Relaxed structures: Fd-3m PrMg2(111) on Pmc21 AlGaN2(010) [wurtzite (10-10)]

1 cell of PrMg2(111) on 2 of AlGaN2(010), with [10-1] along [10-1]; the film is strained by +2.3% and −4.4% in the plane and +0.9% along its normal. The learned potential PET-MAD placed the film on the substrate, for up to three pairs of terminations. DFT then relaxed up to 6 Å on each side of the interface, with the rest of the substrate held and the rest of the film rigid, and the same atoms of each slab alone.

The interface (16 Al, 16 Ga, 12 Mg, 32 N and 6 Pr atoms), relaxed in r2SCAN+rVV10:
82
Lattice="3.1415 5.0877 0 -3.1415 5.0877 0 0 0 48" pbc="T T F"
N 0 1.965 6.617
N 0 7.053 6.617
Ga 0 0.17 6.831
Ga 0 5.258 6.831
Al -1.57 7.619 7.38
Al 1.572 7.619 7.38
N -1.57 4.422 7.486
N 1.571 4.422 7.486
N -1.571 6.983 9.222
N 1.57 6.983 9.222
Al -1.571 5.1 9.306
Al 1.571 5.1 9.306
Ga -0.001 2.53 10.149
N 0 4.499 10.131
Ga -0.001 7.618 10.149
N 0 9.587 10.131
Ga 0 0.002 11.989
N 0 1.963 12.018
Ga 0 5.09 11.989
N 0 7.051 12.018
Al -1.571 2.544 12.89
Al 1.571 2.544 12.89
N -1.571 4.433 12.927
N 1.571 4.433 12.927
Al -1.571 5.088 14.692
Al 1.571 5.088 14.692
N -1.571 6.976 14.655
N 1.571 6.976 14.655
Ga 0 2.546 15.593
N 0 4.507 15.564
Ga 0 7.634 15.593
N 0 9.595 15.564
Ga 0 0.002 17.424
Ga 0 5.09 17.424
N 0 1.963 17.453
N 0 7.051 17.453
Al -1.571 2.544 18.325
Al 1.571 2.544 18.325
N -1.571 4.433 18.362
N 1.571 4.433 18.362
Al -1.571 5.088 20.127
Al 1.571 5.088 20.127
N -1.571 6.976 20.09
N 1.571 6.976 20.09
Ga 0 2.546 21.029
N 0 4.507 20.999
Ga 0 7.634 21.029
N 0 9.595 20.999
N -0.009 1.957 22.886
Ga -3.13 5.089 22.851
Ga -0.012 5.089 22.851
N 0.008 7.045 22.886
N 1.571 4.418 23.741
Al -1.571 7.626 23.735
N -1.571 4.435 23.817
Al 1.571 7.626 23.791
Al 1.57 5.022 25.486
N -1.571 7.016 25.501
Al -1.571 5.125 25.592
N 1.571 6.927 25.564
Ga 0.034 2.558 26.526
N -0.003 4.543 26.493
Ga -0.035 7.647 26.524
N 0.002 9.63 26.492
Pr 1.57 5.708 28.275
Pr -1.571 4.071 28.715
Mg -1.57 7.394 28.925
Mg -0.034 1.565 31.286
Mg 1.57 4.099 31.286
Mg 0.033 6.653 31.289
Pr -1.572 4.187 33.109
Mg 1.569 5.871 33.786
Pr -1.568 7.476 34.385
Mg 0 5.023 36.321
Mg 1.575 7.567 36.319
Mg 0.002 10.113 36.316
Pr 1.565 2.545 38.297
Mg -1.576 4.142 38.825
Pr 1.562 5.757 39.46
Mg -0.027 3.258 41.329
Mg -1.579 5.802 41.298
Mg 0.011 8.343 41.327

The strained slab of Fd-3m PrMg2(111) alone (12 Mg and 6 Pr atoms), relaxed in r2SCAN+rVV10:
18
Lattice="3.1415 5.0877 0 -3.1415 5.0877 0 0 0 26.88" pbc="T T F"
Pr 1.575 5.566 6.915
Mg -1.569 7.218 7.265
Pr -1.571 3.817 8.053
Mg -0.007 1.327 9.874
Mg 1.573 3.864 9.88
Mg 0.01 6.414 9.873
Pr -1.57 3.969 11.827
Mg 1.571 5.593 12.416
Pr -1.566 7.199 13.015
Mg 1.577 7.289 14.949
Mg 0.004 9.835 14.947
Mg 0.002 4.745 14.951
Pr -1.574 7.355 16.928
Mg -1.573 3.864 17.456
Pr 1.564 5.479 18.09
Mg -1.577 5.524 19.928
Mg -0.024 2.98 19.959
Mg 0.013 8.065 19.957

The interface (16 Al, 16 Ga, 12 Mg, 32 N and 6 Pr atoms), relaxed in r2SCAN+rVV10:
82
Lattice="3.1415 5.0877 0 -3.1415 5.0877 0 0 0 48" pbc="T T F"
N 0 1.965 6.595
N 0 7.053 6.595
Ga 0 0.17 6.808
Ga 0 5.258 6.808
Al -1.57 7.619 7.357
Al 1.572 7.619 7.357
N -1.57 4.422 7.464
N 1.571 4.422 7.464
N -1.571 6.983 9.199
N 1.57 6.983 9.199
Al -1.571 5.1 9.283
Al 1.571 5.1 9.283
Ga -0.001 2.53 10.127
N 0 4.499 10.108
Ga -0.001 7.618 10.127
N 0 9.587 10.108
Ga 0 0.002 11.966
N 0 1.963 11.995
Ga 0 5.09 11.966
N 0 7.051 11.995
Al -1.571 2.544 12.867
Al 1.571 2.544 12.867
N -1.571 4.433 12.905
N 1.571 4.433 12.905
N -1.571 6.976 14.632
N 1.571 6.976 14.632
Al -1.571 5.088 14.67
Al 1.571 5.088 14.67
N 0 4.507 15.542
N 0 9.595 15.542
Ga 0 2.546 15.571
Ga 0 7.634 15.571
Ga 0 0.002 17.401
N 0 1.963 17.43
Ga 0 5.09 17.401
N 0 7.051 17.43
Al -1.571 2.544 18.302
Al 1.571 2.544 18.302
N -1.571 4.433 18.34
N 1.571 4.433 18.34
Al -1.571 5.088 20.105
Al 1.571 5.088 20.105
N -1.571 6.976 20.068
N 1.571 6.976 20.068
Ga 0 2.546 21.006
N 0 4.507 20.977
Ga 0 7.634 21.006
N 0 9.595 20.977
Ga 0 5.086 22.829
Ga 0 10.174 22.829
N 0.001 1.956 22.865
N -0.001 7.044 22.865
N 1.571 4.426 23.749
Al -1.571 7.628 23.739
Al 1.57 7.629 23.731
N -1.571 4.429 23.753
Al 1.571 5.048 25.522
Al -1.571 5.064 25.526
N 1.57 6.948 25.501
N -1.571 6.963 25.523
N -0.004 4.474 26.372
N 0.003 9.562 26.372
Ga -0.032 2.531 26.474
Ga 0.031 7.618 26.477
Mg 0.021 5.111 28.29
Mg 3.115 5.113 28.289
Mg 1.569 2.544 28.792
Pr 1.567 7.52 30.124
Mg -1.576 5.758 30.948
Pr 1.566 4.21 31.649
Mg -0.007 1.557 33.427
Mg -1.573 4.101 33.425
Mg -0.005 6.643 33.422
Pr 1.564 4.009 35.354
Mg 1.562 7.493 35.956
Pr -1.575 5.888 36.555
Mg 0.001 3.291 38.495
Mg 1.568 5.845 38.513
Mg -0.011 8.38 38.5
Pr -1.583 5.745 40.421
Mg 1.561 4.229 41.128
Pr -1.573 2.695 41.455

The strained slab of Fd-3m PrMg2(111) alone (12 Mg and 6 Pr atoms), relaxed in r2SCAN+rVV10:
18
Lattice="3.1415 5.0877 0 -3.1415 5.0877 0 0 0 26.88" pbc="T T F"
Mg -0.038 4.99 6.899
Mg -1.583 7.518 6.897
Mg 0.013 10.079 6.897
Pr 1.559 7.497 8.844
Mg -1.581 5.833 9.412
Pr 1.563 4.203 9.904
Mg -0.008 1.585 11.931
Mg -1.575 4.128 11.928
Mg -0.007 6.67 11.926
Pr 1.562 4.037 13.858
Mg 1.56 7.521 14.459
Pr -1.577 5.915 15.059
Mg -0.001 3.318 16.999
Mg 1.566 5.872 17.016
Mg -0.012 8.407 17.004
Pr -1.585 5.772 18.925
Mg 1.559 4.256 19.632
Pr -1.575 2.722 19.959
